Relaxed structures from a DFT study of the reaction NH3 → NH2* + H* (dissociative adsorption) on bare Ru(0001)

They can include metastable forms and reference structures, such as a clean host or a free molecule. Learned potentials proposed many of the starting structures, and made any amorphous part.

A slab (H3NRu64), relaxed in r2SCAN+rVV10 with the first 32 atoms held:
68
Lattice="10.788 0 0 -5.394 9.3427 0 0 0 22.5" pbc="T T F"
Ru 0 1.557 6
Ru 2.697 1.557 6
Ru 5.394 1.557 6
Ru 8.091 1.557 6
Ru -1.348 3.893 6
Ru 1.349 3.893 6
Ru 4.046 3.893 6
Ru 6.743 3.893 6
Ru -2.697 6.229 6
Ru 0 6.229 6
Ru 2.697 6.229 6
Ru 5.394 6.229 6
Ru -4.045 8.564 6
Ru -1.348 8.564 6
Ru 1.349 8.564 6
Ru 4.046 8.564 6
Ru 1.349 0.779 8.126
Ru 4.045 0.779 8.126
Ru 6.743 0.779 8.126
Ru 9.44 0.779 8.126
Ru 0 3.114 8.126
Ru 2.697 3.114 8.126
Ru 5.394 3.114 8.126
Ru 8.091 3.114 8.126
Ru -1.348 5.45 8.126
Ru 1.349 5.45 8.126
Ru 4.046 5.45 8.126
Ru 6.743 5.45 8.126
Ru -2.697 7.786 8.126
Ru 0 7.786 8.126
Ru 2.697 7.786 8.126
Ru 5.394 7.786 8.126
Ru 1.346 3.894 10.246
Ru 6.742 3.895 10.245
Ru -1.35 8.564 10.245
Ru 4.044 8.565 10.249
Ru -0.002 1.559 10.256
Ru 2.697 1.559 10.254
Ru 5.391 1.559 10.254
Ru 8.089 1.558 10.256
Ru -1.35 3.894 10.255
Ru 4.044 3.892 10.254
Ru -2.699 6.23 10.255
Ru -0.002 6.229 10.255
Ru 2.694 6.229 10.255
Ru 5.393 6.229 10.255
Ru -4.047 8.564 10.255
Ru 1.346 8.566 10.255
Ru 1.35 0.784 12.305
Ru 4.042 0.77 12.306
Ru 6.737 0.782 12.305
Ru 9.435 0.786 12.303
Ru 0.01 3.092 12.296
Ru 2.685 3.12 12.307
Ru 5.401 3.121 12.306
Ru 8.076 3.091 12.295
Ru 4.043 5.449 12.305
Ru 1.373 5.452 12.296
Ru 6.712 5.453 12.296
Ru -2.714 7.811 12.296
Ru 0.011 7.809 12.295
Ru 2.689 7.785 12.304
Ru 5.396 7.783 12.304
Ru -1.352 5.452 12.363
N -1.353 5.453 14.559
H -1.363 4.501 14.914
H -2.174 5.936 14.912
H -0.525 5.922 14.914

A slab (H3NRu64), relaxed in r2SCAN+rVV10 with the first 32 atoms held:
68
Lattice="10.788 0 0 -5.394 9.3427 0 0 0 22.5" pbc="T T F"
Ru 0 1.557 6
Ru 2.697 1.557 6
Ru 5.394 1.557 6
Ru 8.091 1.557 6
Ru -1.348 3.893 6
Ru 1.348 3.893 6
Ru 4.045 3.893 6
Ru 6.743 3.893 6
Ru -2.697 6.228 6
Ru 0 6.228 6
Ru 2.697 6.228 6
Ru 5.394 6.228 6
Ru -4.045 8.564 6
Ru -1.348 8.564 6
Ru 1.348 8.564 6
Ru 4.045 8.564 6
Ru 1.348 0.779 8.126
Ru 4.045 0.779 8.126
Ru 6.743 0.779 8.126
Ru 9.44 0.779 8.126
Ru 0 3.114 8.126
Ru 2.697 3.114 8.126
Ru 5.394 3.114 8.126
Ru 8.091 3.114 8.126
Ru -1.348 5.45 8.126
Ru 1.348 5.45 8.126
Ru 4.045 5.45 8.126
Ru 6.743 5.45 8.126
Ru -2.697 7.786 8.126
Ru 0 7.786 8.126
Ru 2.697 7.786 8.126
Ru 5.394 7.786 8.126
Ru -1.35 3.895 10.246
Ru 4.043 3.894 10.247
Ru -4.048 8.565 10.248
Ru 1.347 8.564 10.246
Ru -0.003 1.558 10.255
Ru 2.694 1.559 10.255
Ru 5.394 1.56 10.254
Ru 8.088 1.559 10.254
Ru 1.347 3.894 10.255
Ru 6.74 3.892 10.254
Ru -2.698 6.23 10.255
Ru -0.002 6.23 10.256
Ru 2.695 6.229 10.255
Ru 5.391 6.23 10.255
Ru -1.35 8.565 10.255
Ru 4.043 8.566 10.255
Ru 1.346 0.788 12.303
Ru 4.046 0.783 12.304
Ru 6.739 0.771 12.307
Ru 9.431 0.783 12.305
Ru -0.013 3.092 12.296
Ru 2.704 3.091 12.295
Ru 5.384 3.12 12.307
Ru 8.095 3.12 12.306
Ru 6.738 5.448 12.305
Ru -1.379 5.455 12.295
Ru 4.069 5.456 12.295
Ru -2.695 7.785 12.303
Ru -0.02 7.81 12.295
Ru 2.711 7.809 12.295
Ru 5.386 7.784 12.303
Ru 1.345 5.452 12.362
N 1.344 5.454 14.557
H 0.519 4.977 14.912
H 2.169 4.979 14.912
H 1.342 6.406 14.91

A slab (H3NRu64), relaxed in r2SCAN+rVV10 with the first 32 atoms held:
68
Lattice="10.788 0 0 -5.394 9.3427 0 0 0 22.5" pbc="T T F"
Ru 0 1.557 6
Ru 2.697 1.557 6
Ru 5.394 1.557 6
Ru 8.091 1.557 6
Ru -1.348 3.893 6
Ru 1.349 3.893 6
Ru 4.046 3.893 6
Ru 6.743 3.893 6
Ru -2.697 6.229 6
Ru 0 6.229 6
Ru 2.697 6.229 6
Ru 5.394 6.229 6
Ru -4.045 8.564 6
Ru -1.348 8.564 6
Ru 1.349 8.564 6
Ru 4.046 8.564 6
Ru 1.349 0.779 8.126
Ru 4.045 0.779 8.126
Ru 6.743 0.779 8.126
Ru 9.44 0.779 8.126
Ru 0 3.114 8.126
Ru 2.697 3.114 8.126
Ru 5.394 3.114 8.126
Ru 8.091 3.114 8.126
Ru -1.348 5.45 8.126
Ru 1.349 5.45 8.126
Ru 4.046 5.45 8.126
Ru 6.743 5.45 8.126
Ru -2.697 7.786 8.126
Ru 0 7.786 8.126
Ru 2.697 7.786 8.126
Ru 5.394 7.786 8.126
Ru -0.001 1.554 10.246
Ru 8.09 1.558 10.249
Ru 4.052 3.901 10.25
Ru 6.74 3.893 10.25
Ru -2.702 6.228 10.249
Ru 2.697 6.222 10.24
Ru 5.401 6.223 10.247
Ru -1.347 8.564 10.25
Ru 2.693 1.544 10.252
Ru 5.391 1.56 10.251
Ru -1.347 3.894 10.256
Ru 1.336 3.899 10.26
Ru -0.01 6.222 10.252
Ru -4.049 8.566 10.254
Ru 1.344 8.559 10.251
Ru 4.047 8.561 10.256
Ru 1.341 0.771 12.303
Ru 4.049 0.769 12.3
Ru 6.737 0.787 12.298
Ru 9.437 0.787 12.298
Ru -0.016 3.085 12.325
Ru 2.704 3.051 12.271
Ru 5.399 3.103 12.301
Ru 8.077 3.108 12.306
Ru 6.744 5.443 12.298
Ru -1.372 5.455 12.319
Ru -2.697 7.786 12.3
Ru -0.005 7.802 12.299
Ru 2.688 7.839 12.282
Ru 5.399 7.788 12.298
Ru 4.009 5.445 12.36
Ru 1.398 5.456 12.411
H 0.005 4.678 13.375
N 2.758 5.424 14.031
H 2.74 4.605 14.631
H 2.784 6.242 14.633

A slab (H3NRu64), relaxed in r2SCAN+rVV10 with the first 32 atoms held:
68
Lattice="10.788 0 0 -5.394 9.3427 0 0 0 22.5" pbc="T T F"
Ru 0 1.557 6
Ru 2.697 1.557 6
Ru 5.394 1.557 6
Ru 8.091 1.557 6
Ru -1.348 3.893 6
Ru 1.349 3.893 6
Ru 4.046 3.893 6
Ru 6.743 3.893 6
Ru -2.697 6.229 6
Ru 0 6.229 6
Ru 2.697 6.229 6
Ru 5.394 6.229 6
Ru -4.045 8.564 6
Ru -1.348 8.564 6
Ru 1.349 8.564 6
Ru 4.046 8.564 6
Ru 1.349 0.779 8.126
Ru 4.045 0.779 8.126
Ru 6.743 0.779 8.126
Ru 9.44 0.779 8.126
Ru 0 3.114 8.126
Ru 2.697 3.114 8.126
Ru 5.394 3.114 8.126
Ru 8.091 3.114 8.126
Ru -1.348 5.45 8.126
Ru 1.349 5.45 8.126
Ru 4.046 5.45 8.126
Ru 6.743 5.45 8.126
Ru -2.697 7.786 8.126
Ru 0 7.786 8.126
Ru 2.697 7.786 8.126
Ru 5.394 7.786 8.126
Ru -1.349 3.891 10.247
Ru 1.338 3.9 10.25
Ru 4.054 3.899 10.248
Ru 6.74 3.892 10.249
Ru -0.011 6.224 10.25
Ru 2.695 6.219 10.246
Ru 5.4 6.224 10.243
Ru -1.346 8.565 10.248
Ru 1.345 8.561 10.249
Ru 2.693 1.545 10.253
Ru -0.001 1.557 10.256
Ru 5.392 1.56 10.251
Ru 8.089 1.559 10.25
Ru -2.698 6.225 10.255
Ru -4.049 8.566 10.253
Ru 4.05 8.562 10.254
Ru 1.341 0.77 12.305
Ru 4.052 0.764 12.298
Ru 6.735 0.782 12.299
Ru 9.435 0.786 12.3
Ru -0.01 3.093 12.303
Ru 2.691 3.061 12.266
Ru 5.402 3.102 12.301
Ru 8.09 3.117 12.302
Ru -1.378 5.434 12.325
Ru 6.747 5.447 12.296
Ru -2.71 7.791 12.301
Ru -0.007 7.818 12.32
Ru 2.703 7.843 12.283
Ru 5.398 7.787 12.297
Ru 1.404 5.43 12.414
Ru 4.005 5.449 12.358
H 0.009 6.215 13.359
N 2.759 5.379 14.033
H 2.785 4.551 14.622
H 2.744 6.189 14.645

A slab (H3NRu64), relaxed in r2SCAN+rVV10 with the first 32 atoms held:
68
Lattice="10.788 0 0 -5.394 9.3427 0 0 0 22.5" pbc="T T F"
Ru 0 1.557 6
Ru 2.697 1.557 6
Ru 5.394 1.557 6
Ru 8.091 1.557 6
Ru -1.348 3.893 6
Ru 1.348 3.893 6
Ru 4.045 3.893 6
Ru 6.743 3.893 6
Ru -2.697 6.228 6
Ru 0 6.228 6
Ru 2.697 6.228 6
Ru 5.394 6.228 6
Ru -4.045 8.564 6
Ru -1.348 8.564 6
Ru 1.348 8.564 6
Ru 4.045 8.564 6
Ru 1.348 0.779 8.126
Ru 4.045 0.779 8.126
Ru 6.743 0.779 8.126
Ru 9.44 0.779 8.126
Ru 0 3.114 8.126
Ru 2.697 3.114 8.126
Ru 5.394 3.114 8.126
Ru 8.091 3.114 8.126
Ru -1.348 5.45 8.126
Ru 1.348 5.45 8.126
Ru 4.045 5.45 8.126
Ru 6.743 5.45 8.126
Ru -2.697 7.786 8.126
Ru 0 7.786 8.126
Ru 2.697 7.786 8.126
Ru 5.394 7.786 8.126
Ru 2.705 1.553 10.248
Ru 5.393 1.56 10.25
Ru 8.09 1.558 10.25
Ru 1.354 3.896 10.241
Ru 4.042 3.883 10.249
Ru -1.351 8.569 10.249
Ru 4.047 8.567 10.246
Ru 0.003 1.557 10.256
Ru -1.347 3.899 10.251
Ru 6.738 3.895 10.251
Ru -2.696 6.227 10.25
Ru 0 6.24 10.252
Ru 2.685 6.236 10.259
Ru 5.403 6.238 10.252
Ru -4.049 8.566 10.254
Ru 1.349 8.563 10.256
Ru 1.348 0.774 12.299
Ru 4.053 0.78 12.298
Ru 6.74 0.794 12.306
Ru 9.431 0.778 12.299
Ru -0.051 3.096 12.282
Ru 5.406 3.116 12.3
Ru 8.081 3.115 12.298
Ru -1.365 5.446 12.299
Ru 4.103 5.475 12.271
Ru 6.752 5.452 12.3
Ru -2.698 7.786 12.3
Ru -0.016 7.805 12.319
Ru 2.714 7.814 12.325
Ru 5.398 7.796 12.303
Ru 2.681 3.149 12.36
Ru 1.368 5.403 12.411
H 1.345 7 13.374
N 2.077 4.244 14.031
H 1.383 3.812 14.633
H 2.778 4.67 14.63
